Relaxed point defects in MgMo2O7 (P21/c)

Each is one defect in a periodic cell, named by the atoms that it adds and removes. Nearby atoms may have rearranged, and its site needn't be the most stable one. Unless it was free, the lattice is the bulk crystal's, which may come from another functional.

One interstitial Cl atom (ClMg8Mo16O56, net moment 1 μB), relaxed in r2SCAN with the lattice free:
81
Lattice="8.1402 5.7329 0.0062 -8.1246 5.7107 -0.0568 1.7896 17.1049 13.6603" pbc="T T T"
O 0.778 7.869 0.812
O 0.791 2.154 0.887
O -2.065 10.799 1.033
O -2.214 5.076 1.053
Mg -0.71 3.598 1.198
Mg -0.616 9.348 1.192
O 0.822 10.767 1.224
O 0.752 5.042 1.251
O 5.974 7.879 1.278
O 3.429 6.412 1.432
O -2.013 7.9 1.512
Mo 1.556 6.518 1.674
Mo 1.471 12.256 1.812
O -4.806 6.367 1.901
Mo -2.934 6.414 1.893
Mo 5.245 6.426 1.866
O -0.475 9.296 3.224
O 7.509 9.29 3.235
O 1.294 6.769 3.334
O -4.444 9.459 3.377
O 0.922 12.471 3.409
O 3.683 9.418 3.466
O -2.622 12.037 3.515
O 5.599 11.931 3.56
Mo -0.265 9.276 4.938
Mo -0.285 14.963 4.876
Mo 3.417 14.976 5.046
Mo 3.411 9.256 5.133
O 1.544 14.926 5.268
O 1.543 9.281 5.406
Mg -2.496 12.095 5.542
O -4.024 13.452 5.545
O 4.151 13.468 5.482
O -1.003 10.7 5.575
Mg 5.681 12.096 5.605
O -1.126 13.63 5.633
O 7.049 13.63 5.635
O -0.933 16.412 5.556
O 4.28 10.59 5.949
O 4.239 16.316 5.892
O -2.453 12.142 7.649
O -2.41 17.88 7.647
O -5.22 14.869 7.922
O 2.88 14.869 7.875
Mg -3.823 16.38 8.003
Mg 4.265 16.388 8.002
O 2.78 17.811 8.034
O 2.804 12.075 8.05
O -2.328 14.978 8.096
O 5.792 15.005 8.091
O 0.263 13.496 8.239
O 0.27 19.269 8.256
Mo -1.607 13.459 8.506
Mo -1.598 19.221 8.504
Mo 2.083 13.521 8.657
Mo 2.094 19.257 8.681
O -3.718 16.534 10.019
O 4.343 16.465 10.025
O 6.265 18.939 10.17
O -1.892 19.019 10.166
O 0.655 21.759 10.179
O 0.534 16.14 10.282
O -5.769 19.306 10.306
O 2.391 19.27 10.384
Mo -3.435 22.085 11.659
Mo 4.691 22.176 11.729
Mo 0.282 22.01 11.819
Mo 0.248 16.361 11.941
O -1.595 21.981 11.978
O 6.51 22.207 12.151
O -4.185 20.663 12.286
O 3.97 20.714 12.302
O 0.988 23.522 12.282
Mg 2.462 24.976 12.348
O 1.023 17.841 12.394
Mg 2.539 19.241 12.423
O 3.96 17.745 12.523
O 3.869 23.5 12.519
O 1.07 26.453 12.738
O 1.071 20.708 12.755
Cl -1.721 24.931 13.345
